Relaxed surfaces of Ta5NbC6 (C2/m)

Miller indices refer to the conventional cell with roughly a = 5.5 Å, b = 9.5 Å, c = 5.5 Å, beta = 109.5°. A slab's termination, or an adsorbate's site, needn't be the most stable one. Unless it was free, the lattice is the bulk crystal's, which may come from another functional.

A (10-1) slab (30 C, 5 Nb and 25 Ta atoms), relaxed in r2SCAN:
60
Lattice="6.3148 0 0 0 9.4723 0 0 0 23.869" pbc="T T F"
C 3.159 0 7.371
C 6.312 0 7.422
C 3.17 3.145 7.413
C 6.301 3.142 7.408
C 3.17 6.328 7.413
C 6.301 6.331 7.408
Ta 1.582 1.574 7.601
Ta 4.732 1.574 7.606
Nb 1.579 4.736 7.594
Ta 4.735 4.736 7.595
Ta 1.582 7.899 7.601
Ta 4.732 7.898 7.606
Ta 0.023 0 9.711
Nb 3.131 0 9.711
C 1.566 1.594 9.701
C 4.746 1.592 9.696
Ta 0.025 3.177 9.709
Ta 3.133 3.166 9.706
C 1.582 4.736 9.724
C 4.733 4.736 9.678
Ta 0.025 6.296 9.709
Ta 3.133 6.306 9.706
C 1.566 7.879 9.701
C 4.746 7.88 9.696
C 3.165 0 11.949
C 6.306 0 11.92
Ta 1.578 1.569 11.934
Ta 4.736 1.575 11.934
C 0.003 3.141 11.933
C 3.153 3.141 11.936
Ta 1.578 4.736 11.934
Nb 4.736 4.736 11.934
C 0.003 6.332 11.933
C 3.153 6.332 11.936
Ta 1.578 7.903 11.934
Ta 4.736 7.898 11.934
C 1.574 4.736 14.145
Nb 0.026 0 14.158
Ta 3.133 0 14.158
C 1.59 1.594 14.168
C 4.725 1.592 14.173
Ta 0.024 3.166 14.163
Ta 3.132 3.177 14.16
C 4.738 4.736 14.191
Ta 0.024 6.306 14.163
Ta 3.132 6.296 14.16
C 1.59 7.879 14.168
C 4.725 7.88 14.173
Ta 1.574 1.574 16.268
Ta 4.739 1.574 16.263
Nb 1.578 4.736 16.275
Ta 4.736 4.736 16.274
Ta 1.574 7.899 16.268
Ta 4.739 7.898 16.263
C 3.159 0 16.447
C 6.312 0 16.498
C 3.17 3.142 16.461
C 6.301 3.145 16.456
C 3.17 6.331 16.461
C 6.301 6.328 16.456

A (131) slab (30 C, 5 Nb and 25 Ta atoms), relaxed in r2SCAN:
60
Lattice="7.0608 0 0 -2.8273 8.4744 0 0 0 23.8678" pbc="T T F"
C -0.005 0.023 7.411
C 4.234 1.417 7.367
C 1.408 2.825 7.422
C -1.404 4.22 7.413
C 2.807 5.644 7.405
C 0.01 7.069 7.414
Ta 2.12 0.712 7.601
Ta 6.35 2.12 7.603
Ta 3.531 3.524 7.6
Ta 0.706 4.943 7.598
Nb -2.12 6.357 7.595
Ta 2.108 7.779 7.601
C 2.098 0.701 9.696
Nb 4.234 1.414 9.7
C -0.686 2.128 9.696
Ta 1.436 2.828 9.716
C 3.523 3.547 9.7
Ta 5.613 4.253 9.706
C 0.7 4.944 9.68
Ta 2.839 5.657 9.709
C -2.114 6.359 9.719
Ta -0.007 7.069 9.709
C 2.114 7.755 9.699
Ta 4.23 8.448 9.699
C 7.057 0.006 11.917
Ta 2.117 0.708 11.934
Ta -0.706 2.116 11.937
C 1.412 2.811 11.936
Ta 3.526 3.527 11.932
C 5.638 4.231 11.934
Nb 0.704 4.945 11.934
C 2.83 5.66 11.934
Ta -2.119 6.364 11.936
C -0.005 7.08 11.932
Ta 2.113 7.775 11.931
C 4.239 1.41 11.951
C 3.521 3.531 14.149
Nb 0.001 0.002 14.168
C 2.137 0.715 14.171
Ta 4.238 1.443 14.169
C -0.707 2.135 14.168
Ta 1.415 2.822 14.159
Ta 5.63 4.234 14.159
C 0.708 4.947 14.188
Ta 2.855 5.637 14.161
C -2.115 6.344 14.168
Ta -0.029 7.063 14.152
C 2.094 7.763 14.172
Ta 2.115 0.705 16.267
Ta -0.701 2.112 16.267
Nb 3.528 3.534 16.273
Ta 0.701 4.948 16.27
Ta -2.124 6.367 16.268
Ta 2.118 7.771 16.265
C -0.001 7.066 16.446
C 0.001 0 16.501
C 4.24 1.393 16.457
C 1.398 2.822 16.453
C -1.399 4.247 16.463
C 2.812 5.671 16.454
